Relaxed surfaces of KYZrO4 (P-421m)

Miller indices refer to the conventional cell with roughly a = 5.6 Å, c = 13.0 Å. A slab's termination, or an adsorbate's site, needn't be the most stable one. Unless it was free, the lattice is the bulk crystal's, which may come from another functional.

A (001) slab (4 K, 16 O, 4 Y and 4 Zr atoms), relaxed in r2SCAN:
28
Lattice="5.7026 0 0 0 5.7026 0 0 0 26.329" pbc="T T F"
K 4.22 1.369 7.791
K 1.483 4.334 7.791
O 1.256 1.595 8.145
O 4.446 4.108 8.145
Zr 1.371 1.48 10.041
Zr 4.332 4.222 10.041
O 2.851 0 10.115
O 0 0 10.596
O 2.851 2.851 10.596
O 0 2.851 10.837
Y 4.08 1.229 11.914
Y 1.622 4.474 11.914
O 1.846 1.005 12.454
O 3.857 4.697 12.454
O 4.697 1.846 13.875
O 1.005 3.857 13.875
Y 1.229 1.622 14.415
Y 4.474 4.08 14.415
O 2.851 0 15.492
O 0 0 15.733
O 2.851 2.851 15.733
O 0 2.851 16.214
Zr 4.222 1.371 16.288
Zr 1.48 4.332 16.288
O 4.108 1.256 18.184
O 1.595 4.446 18.184
K 1.369 1.483 18.538
K 4.334 4.22 18.538

A (211) slab (20 K, 80 O, 20 Y and 20 Zr atoms), relaxed in r2SCAN with the first 50 atoms held:
140
Lattice="12.7515 0 0 -5.1006 13.3207 0 0 0 28.0703" pbc="T T F"
Y 6.004 0.376 11.814
Zr 9.486 4.886 12.117
Y 3.276 3.008 12.239
Zr 6.988 11.862 12.16
K 0.77 9.631 12.562
O -3.825 12.514 12.604
O 6.932 10.029 12.687
O 2.55 12.036 12.697
O 10.125 2.566 12.786
O -1.275 4.947 12.781
Y 9.298 0.587 12.892
O 5.101 4.469 12.874
O 0.881 7.015 13.11
K 6.969 7.385 13.09
Zr -1.887 12.076 13.26
O 3.001 1.239 13.426
Zr 0.715 5.14 13.419
O -1.832 10.18 13.461
O 7.2 1.268 13.576
O 0.076 2.739 13.671
K 4.331 9.858 13.727
O 6.376 13.002 13.808
O 0 12.758 13.856
Y 6.925 3.353 14.012
O 8.926 4.713 14.126
K -1.869 7.579 14.081
O 2.55 4.469 14.173
O 4.22 7.228 14.202
Y 0.903 0.865 14.317
Zr 4.386 5.375 14.62
Y 10.927 3.496 14.742
Zr 1.887 12.35 14.663
K 8.421 10.119 15.065
O 3.825 13.002 15.107
O 1.832 10.518 15.19
O -2.55 12.524 15.2
O 5.024 3.055 15.289
O 6.376 5.435 15.284
Y 4.197 1.075 15.395
O 0 4.957 15.377
O 8.532 7.504 15.613
K 1.869 7.874 15.593
Zr 5.764 12.565 15.763
O 10.652 1.727 15.929
Zr 8.366 5.629 15.922
O 5.819 10.669 15.964
O 2.1 1.756 16.08
O 7.727 3.227 16.174
K -0.77 10.347 16.23
O 6.376 0.169 16.311
O 10.158 5.185 7.719
O 0.278 11.391 7.779
O 6.845 12.406 7.798
O 3.057 3.733 7.972
K 4.376 5.962 8.013
Y 1.85 12.752 8.115
O 7.936 9.302 8.39
Zr 8.246 11.16 8.369
O 9.74 1.885 8.515
Zr 10.81 3.654 8.499
O 6.324 1.35 8.575
K 1.481 8.814 8.672
K 8.336 6.69 8.821
O -2.649 11.982 8.856
O 3.763 12.038 8.855
Y 4.529 2.585 9.094
O 6.314 4.057 9.138
O 1.767 6.246 9.219
O -0.09 3.639 9.275
Y 5.599 13.305 9.267
Zr 1.885 4.338 9.457
Zr -0.744 11.323 9.494
Y 7.901 2.547 9.797
K 5.845 9.241 10.102
O -0.756 9.517 10.052
O 1.209 12.045 10.169
O 2.575 2.026 10.271
O 7.788 11.527 10.272
O 10.102 3.904 10.367
O 3.819 4.485 10.442
K -0.709 6.747 10.389
Y 1.739 0.087 10.514
O 5.892 6.734 10.64
O 12.278 0.827 10.814
O 3.18 9.627 10.849
Zr 3.174 11.531 10.786
O 8.143 0.747 10.935
Zr 5.793 4.848 10.935
O 5.277 2.281 11.212
K -3.303 9.324 11.208
O -1.299 12.512 11.247
O 5.094 12.202 11.346
Y -0.693 2.898 11.517
K 3.147 7.049 11.521
O 1.291 4.188 11.639
O 7.61 4.049 11.698
O 9.356 6.737 11.67
O 7.726 13.104 16.221
Y 1.856 3.901 16.284
K 5.806 8.118 16.601
O 10.217 4.982 16.713
O 3.794 5.134 16.706
Y 8.399 1.306 16.819
O -0.83 7.664 16.944
Y 5.84 3.918 17.213
Zr -0.633 5.776 17.245
Zr -3.168 12.699 17.192
O -1.258 13.242 17.475
Y 12.182 1.418 17.646
O 0.067 3.466 17.583
O 1.386 5.797 17.683
O 5.393 13.206 17.837
O 7.677 5.468 17.882
O -3.299 10.908 17.883
O 5.153 2.134 18.047
K 9.448 8.322 18.044
Zr 0.701 13.092 18.452
O 1.352 0.688 18.68
O 8.88 2.426 18.727
O 0.582 11.17 18.731
O 7.833 0.031 18.783
Zr 3.197 5.634 18.754
Y 9.479 4.409 18.928
K 0.8 8.452 18.933
K 6.74 10.872 19.037
Y 3.383 1.671 19.093
O 5.203 5.237 19.095
O 6.972 8.15 19.09
O -1.185 5.314 19.224
O 3.055 7.371 19.435
O 2.397 3.81 19.532
Zr 9.718 0.605 19.579
Zr 6.874 6.313 19.56
O 11.457 2.05 19.684
Y 0.167 3.696 19.675
K 3.071 10.828 19.795
O 4.632 0.282 20.056
K -1.671 11.372 20.094
O 8.419 5.544 20.446
O 4.867 12.446 20.692

A (111) slab (12 K, 48 O, 12 Y and 12 Zr atoms), relaxed in r2SCAN with the first 31 atoms held:
84
Lattice="8.0647 0 0 4.0324 13.682 0 0 0 26.8475" pbc="T T F"
O 6.049 1.132 11.361
O 4.032 8.856 11.633
O 8.065 8.856 11.633
Y 6.049 10.193 11.753
K 4.172 3.363 12.049
K 7.925 3.363 12.049
O 10.081 12.16 12.034
Y 10.081 10.028 12.288
O 4.289 5.916 12.837
O 7.808 5.916 12.837
O 4.032 0.072 13.144
O 8.065 0.072 13.144
Zr 2.016 0.627 13.23
O 6.049 11.812 13.164
Zr 6.049 0.579 13.385
Zr 4.114 7.731 13.396
Zr 7.983 7.731 13.396
O 10.081 7.796 13.416
O 2.016 2.493 13.623
O 6.049 8.499 13.633
O 6.049 2.342 14.112
O 3.441 10.03 14.105
O 8.656 10.03 14.105
K 2.016 5.013 14.522
Y 4.312 11.906 14.684
Y 7.785 11.906 14.684
K 6.049 4.93 14.788
O 10.081 12.923 14.997
O 6.049 13.626 15.214
O 4.032 7.668 15.487
O 8.065 7.668 15.487
O 3.966 10.193 7.878
O 8.131 10.193 7.878
K 3.964 4.672 8.045
K 8.134 4.672 8.045
O 6.049 13.272 8.035
Y 10.081 11.124 8.27
O 2.016 3.114 8.468
Y 6.049 11.197 8.5
Zr 2.016 1.282 9.079
O 3.808 6.998 9.173
O 8.289 6.998 9.173
O 10.081 13.005 9.266
Zr 6.049 1.677 9.441
O 6.049 3.609 9.409
O 4.069 1.241 9.475
O 8.028 1.241 9.475
Zr 3.995 8.856 9.489
Zr 8.102 8.856 9.489
O 6.049 8.992 9.605
O 10.081 9.618 9.86
O 4.64 11.24 10.317
O 7.457 11.24 10.317
K 6.049 6.211 10.572
K 2.016 6.282 10.933
Y 8.3 13.105 10.869
Y 11.861 13.105 10.869
O 2.016 0.479 11.124
Y 10.081 9.097 15.598
K 3.907 2.172 15.919
K 8.19 2.172 15.919
O 6.049 11.003 15.889
Y 6.049 8.929 16.184
O 3.902 4.893 16.909
O 8.195 4.893 16.909
O 10.081 10.717 16.9
O 4.047 12.688 16.94
O 8.05 12.688 16.94
Zr 10.081 13.199 17.142
O 6.049 1.4 17.329
Zr 3.989 6.806 17.304
Zr 8.108 6.806 17.304
Zr 6.049 13.25 17.288
O 6.049 6.726 17.578
O 4.375 8.978 17.711
O 7.722 8.978 17.711
O 2.016 1.385 17.807
O 10.081 7.08 17.789
K 6.049 3.863 18.123
Y 3.892 10.949 18.331
Y 8.205 10.949 18.331
K 2.016 3.848 18.403
O 6.049 11.743 18.728
O 10.081 12.114 18.98

A (100) slab (8 K, 32 O, 8 Y and 8 Zr atoms), relaxed in r2SCAN with the first 24 atoms held:
56
Lattice="5.7026 0 0 0 13.0743 0 0 0 26.9653" pbc="T T F"
O 4.695 12.362 11.639
O 1.244 5.018 11.876
Y 1.228 11.824 11.859
Zr 1.368 3.118 11.999
K 1.327 7.69 11.958
Zr 4.219 9.956 12.115
K 4.178 5.384 12.156
O 4.096 8.057 12.238
Y 4.079 1.25 12.255
O 1.844 0.713 12.475
O 0 2.563 13.483
O 2.851 3.05 13.483
O 0 10.511 13.483
O 2.851 10.76 13.483
O 3.859 0.713 14.49
Y 1.624 1.25 14.71
O 1.607 8.057 14.727
K 1.524 5.384 14.81
Zr 1.483 9.956 14.851
Zr 4.335 3.118 14.966
K 4.376 7.69 15.007
O 4.458 5.018 15.09
Y 4.475 11.824 15.106
O 1.007 12.362 15.326
O 0.572 2.676 8.126
O 5.315 10.343 8.182
O 3.748 0.868 8.686
K 1.499 5.28 8.901
K 4.294 7.646 9.007
O 1.571 8.024 9.035
Zr 4.575 2.864 9.115
O 4.229 4.737 9.099
Zr 1.248 9.888 9.189
Y 1.665 1.257 9.251
Y 4.506 11.945 9.398
O 1.021 12.309 9.62
O 2.96 10.529 10.45
O 2.863 2.56 10.635
O 5.662 2.205 10.732
O 0.188 9.949 10.862
O 2.731 2.644 16.171
O 2.947 10.564 16.2
O 0.038 10.093 16.387
O 5.582 2.355 16.515
Y 1.228 11.834 17.523
O 1.264 4.948 17.672
O 4.719 12.199 17.724
Y 3.996 1.238 17.773
Zr 1.581 3.083 17.772
O 1.888 0.77 17.881
K 1.279 7.77 17.871
O 4.143 8.129 17.908
Zr 3.973 10.023 17.863
K 4.219 5.419 17.965
O 3.271 2.955 18.829
O 2.304 10.417 18.804

A (110) slab (12 K, 48 O, 12 Y and 12 Zr atoms), relaxed in r2SCAN with the first 28 atoms held:
84
Lattice="8.0647 0 0 0 13.0743 0 0 0 26.2324" pbc="T T F"
O 6.049 0.713 11.812
O 2.016 5.018 12.147
Y 2.016 11.824 12.124
Zr 2.016 3.118 12.322
K 2.016 7.69 12.264
O 0 2.563 12.404
O 4.032 2.563 12.404
O 0 10.511 12.404
O 4.032 10.511 12.404
Zr 6.049 3.118 12.485
K 6.049 7.69 12.543
O 6.049 5.018 12.66
Y 6.049 11.824 12.684
O 2.016 0.713 12.995
Y 0.28 1.25 14.42
Y 3.752 1.25 14.42
O 6.049 2.315 14.42
O 2.016 3.05 14.42
K 0.14 5.384 14.42
K 3.893 5.384 14.42
O 0.256 8.057 14.42
O 3.776 8.057 14.42
Zr 0.081 9.956 14.42
Zr 3.951 9.956 14.42
O 6.049 10.024 14.42
O 2.016 10.76 14.42
O 4.624 12.362 14.42
O 7.473 12.362 14.42
O 2.016 0.777 7.852
O 6.049 5.081 8.258
K 6.049 7.62 8.311
Zr 2.016 2.843 8.428
Zr 6.049 3.214 8.402
O 4.113 10.692 8.36
O 7.984 10.692 8.36
O 4.098 2.659 8.532
O 7.999 2.659 8.532
O 2.016 4.778 8.454
Y 6.049 11.741 8.467
K 2.016 7.429 8.576
Y 2.016 11.978 8.701
O 6.049 0.691 8.956
O 4.23 8.063 10.224
O 7.867 8.063 10.224
K 4.081 5.278 10.254
K 8.016 5.278 10.254
Zr 4.065 9.976 10.328
Zr 8.032 9.976 10.328
Y 4.306 1.282 10.378
Y 7.791 1.282 10.378
O 2.016 2.297 10.399
O 6.049 3.072 10.411
O 2.016 10.033 10.378
O 6.049 10.754 10.433
O 0.59 12.381 10.432
O 3.442 12.381 10.432
O 2.016 0.759 15.875
Y 6.049 11.819 16.227
K 6.049 7.825 16.33
O 0.01 2.636 16.381
O 4.022 2.636 16.381
Zr 6.049 3.118 16.405
O 6.049 5.038 16.374
O 4.042 10.367 16.435
O 8.055 10.367 16.435
Zr 2.016 3.175 16.532
K 2.016 7.796 16.63
Y 2.016 11.837 16.737
O 2.016 5.071 16.827
O 6.049 0.763 16.932
O 0.321 12.375 18.107
O 3.711 12.375 18.107
Y 4.172 1.306 18.196
Y 7.925 1.306 18.196
O 2.016 2.245 18.382
K 4.187 5.566 18.374
K 7.91 5.566 18.374
O 4.213 8.138 18.36
O 7.884 8.138 18.36
Zr 4.081 10.021 18.411
Zr 8.016 10.021 18.411
O 6.049 2.748 18.514
O 2.016 10.189 18.519
O 6.049 10.646 18.482

A (210) slab (20 K, 80 O, 20 Y and 20 Zr atoms), relaxed in r2SCAN with the first 52 atoms held:
140
Lattice="12.7515 0 0 0 13.0743 0 0 0 28.3115" pbc="T T F"
Y 8.377 1.25 11.977
O 8.37 8.057 12
K 8.333 5.384 12.111
Zr 1.835 3.118 12.217
O 1.67 5.018 12.162
K 1.78 7.69 12.199
Zr 8.314 9.956 12.166
Y 1.647 11.824 12.155
O 2.474 0.713 12.43
O 8.101 12.362 12.804
O 10.201 2.563 12.881
O 3.825 3.05 12.881
O 10.201 10.511 12.881
O 3.825 10.76 12.881
O 12.301 12.362 12.957
O 5.177 0.713 13.331
Zr 5.815 3.118 13.544
O 5.981 5.018 13.599
K 5.871 7.69 13.562
Zr 12.088 9.956 13.595
Y 6.004 11.824 13.607
K 12.07 5.384 13.651
Y 12.025 1.25 13.784
O 12.033 8.057 13.761
O 7.651 2.315 14.156
O 1.275 2.563 14.156
O 7.651 10.024 14.156
O 1.275 10.511 14.156
Y 3.276 1.25 14.528
O 3.269 8.057 14.55
O 9.32 5.018 14.712
K 3.232 5.384 14.661
K 9.431 7.69 14.749
Zr 3.214 9.956 14.716
Y 9.298 11.824 14.705
Zr 9.486 3.118 14.768
O 10.125 0.713 14.98
O 5.101 2.563 15.431
O 11.476 3.05 15.431
O 5.101 10.511 15.431
O 11.476 10.76 15.431
O 3.001 12.362 15.354
O 7.2 12.362 15.507
O 0.076 0.713 15.881
Zr 0.715 3.118 16.094
O 0.881 5.018 16.15
K 0.77 7.69 16.113
Zr 6.988 9.956 16.146
K 6.969 5.384 16.201
Y 0.903 11.824 16.157
Y 6.925 1.25 16.334
O 6.932 8.057 16.312
O 8.06 2.677 7.938
O 2.611 4.391 7.924
O 1.779 10.424 7.904
O 8.515 12.054 8.014
K 3.104 8.038 8.126
O 8.906 8.606 8.135
O 2.299 0.872 8.155
K 9.308 5.116 8.288
Zr 3.221 2.704 8.412
Zr 9.527 10.337 8.44
Y 9.248 1.098 8.749
Y 3.171 11.834 8.662
O 11.429 2.255 9.033
O 4.999 10.369 8.967
O 11.414 10.486 9.093
O 5.003 2.543 9.224
Zr 6.974 3.142 9.548
K 0.723 5.395 9.491
K 6.899 7.716 9.545
O 0.8 8.038 9.534
Zr 0.657 9.94 9.485
Y 0.551 1.266 9.615
Y 6.757 11.831 9.624
O 6.926 5.062 9.652
O 7.421 0.74 9.987
O 0.486 12.342 10.206
O 4.637 12.58 10.224
O 2.405 2.586 10.267
O 8.873 10.7 10.314
O 8.905 2.956 10.445
O 2.52 10.581 10.44
O 10.194 0.559 10.78
O 11.078 4.973 10.792
Zr 10.871 3.069 10.885
K 11.029 7.7 10.907
K 4.553 5.341 11.047
O 4.427 8.078 11.021
Zr 4.437 9.98 10.957
Y 11.144 11.746 11.103
Y 4.452 1.335 11.276
O 12.732 2.288 11.616
O 6.38 2.63 11.621
O 12.742 10.036 11.603
O 6.369 10.566 11.557
O 2.327 9.902 16.615
O 8.899 2.617 16.713
O 8.934 10.491 16.684
O 2.543 2.317 16.751
Y 10.946 1.344 17.083
O 10.852 8.038 17.226
O 5.091 0.636 17.342
K 10.876 5.332 17.273
Zr 10.825 9.935 17.316
Zr 4.395 3.07 17.427
K 4.441 7.715 17.427
Y 4.155 11.781 17.398
O 4.267 4.99 17.499
O 12.712 2.603 17.931
O 10.537 12.502 17.94
O 6.447 10.753 17.969
O 6.374 2.95 18.13
O 12.71 10.587 18.068
O 2.044 12.233 18.155
O 7.734 0.766 18.562
Zr 8.42 3.048 18.607
Zr 1.936 9.843 18.553
Y 8.435 11.734 18.684
O 8.361 4.949 18.752
K 8.38 7.779 18.784
O 3.871 9.897 18.839
Y 1.841 1.368 18.911
K 1.814 5.348 18.935
O 1.416 8.06 18.926
O 3.912 2.241 19.24
O 10.229 2.375 19.172
O 10.206 10.273 19.275
Y 5.642 0.894 19.428
Y 11.782 11.94 19.522
O 11.914 4.952 19.711
K 5.881 5.642 19.68
O 4.69 12.171 19.71
K 11.798 7.507 19.823
Zr 5.759 10.264 19.847
O 12.638 0.698 19.902
Zr 12.154 3.074 19.857
O 6.085 8.358 19.897
O 1.298 2.998 20.266
O 7.369 11.258 20.455

A (201) slab (16 K, 64 O, 16 Y and 16 Zr atoms), relaxed in r2SCAN with the first 40 atoms held:
112
Lattice="5.7026 0 0 0 26.7633 0 0 0 26.4099" pbc="T T F"
Zr 1.483 22.21 11.091
Zr 4.219 8.804 11.204
O 4.695 11.256 11.252
Y 1.228 10.683 11.352
O 3.859 26.03 11.555
Y 4.475 23.98 11.739
Y 1.624 26.508 11.885
O 1.007 24.459 12.069
Y 4.079 13.042 12.272
O 1.844 12.47 12.373
Zr 1.368 14.922 12.42
Zr 4.335 1.515 12.533
O 0 21.961 12.555
O 0 9.055 12.659
O 2.851 9.297 12.712
O 1.244 16.804 12.704
O 2.851 22.436 12.659
K 1.524 3.763 12.863
O 4.458 3.345 13.058
K 4.178 17.103 13.056
O 1.607 6.391 13.352
K 1.327 19.397 13.354
K 4.376 5.973 13.547
O 0 0.439 13.698
O 4.096 19.696 13.706
O 2.851 0.682 13.751
O 0 14.063 13.751
Zr 1.483 8.221 13.877
O 2.851 14.539 13.855
Zr 4.219 21.578 13.99
O 4.695 24.03 14.037
Y 1.228 23.457 14.138
O 3.859 12.041 14.341
Y 4.475 9.991 14.525
Y 1.624 12.519 14.671
O 1.007 10.47 14.855
Y 4.079 25.816 15.058
Zr 1.368 0.932 15.206
O 1.844 25.244 15.158
Zr 4.335 14.289 15.319
K 4.229 8.23 6.599
O 1.712 8.5 7.066
O 3.982 22.223 7.223
O 5.123 10.52 7.519
K 1.558 21.288 7.737
Y 1.03 26.632 7.763
O 2.527 1.486 8.146
O 4.774 25.442 8.076
Zr 1.149 9.813 8.263
O 5.54 1.451 8.383
O 2.197 15.524 8.538
Zr 4.308 23.504 8.541
O 4.7 13.646 8.646
O 1.781 11.818 9.006
Y 4.049 11.463 9.059
Y 1.09 13.851 9.238
Y 3.936 0.362 9.477
Zr 3.909 15.407 9.537
Zr 1.305 2.269 9.626
O 1.769 26.213 9.622
O 2.823 9.643 9.84
O 0.03 22.878 9.78
O 1.193 4.143 9.905
O 0.107 9.212 9.875
O 4.355 17.22 9.985
K 1.34 17.714 9.994
O 2.998 23.211 10.012
K 4.15 4.392 10.266
K 1.347 6.696 10.477
O 1.649 20.391 10.469
K 4.352 19.964 10.642
O 2.772 14.477 10.939
O 2.86 1.775 10.996
O 4.116 6.926 11.005
O 5.578 14.572 10.99
O 0.068 1.346 11.059
O 1.264 2.81 15.405
O 0.009 7.962 15.414
O 2.92 8.39 15.351
O 2.726 21.927 15.42
O 5.623 22.023 15.471
K 1.501 16.536 15.768
K 4.198 3.041 15.932
O 4.5 16.109 15.941
K 1.299 5.345 16.144
O 0.147 13.289 16.397
K 4.191 18.786 16.416
O 1.504 19.279 16.425
O 2.958 0.524 16.535
O 4.044 5.594 16.505
O 5.675 0.094 16.569
O 2.881 13.621 16.63
Zr 4.156 7.467 16.784
O 4.621 10.287 16.788
Y 1.085 9.374 16.933
Zr 1.058 21.093 16.873
Y 3.942 22.649 17.172
O 4.632 24.682 17.404
Y 1.198 25.036 17.351
O 1.848 22.854 17.764
Zr 1.457 12.996 17.868
O 5.048 20.976 17.872
O 2.689 8.285 18.027
Zr 4.001 26.687 18.147
O 5.379 8.251 18.264
O 1.923 11.058 18.334
Y 3.881 9.868 18.647
K 4.409 15.211 18.673
O 2.272 25.98 18.891
O 1.131 14.277 19.187
O 4.563 1.237 19.344
K 1.377 1.506 19.811
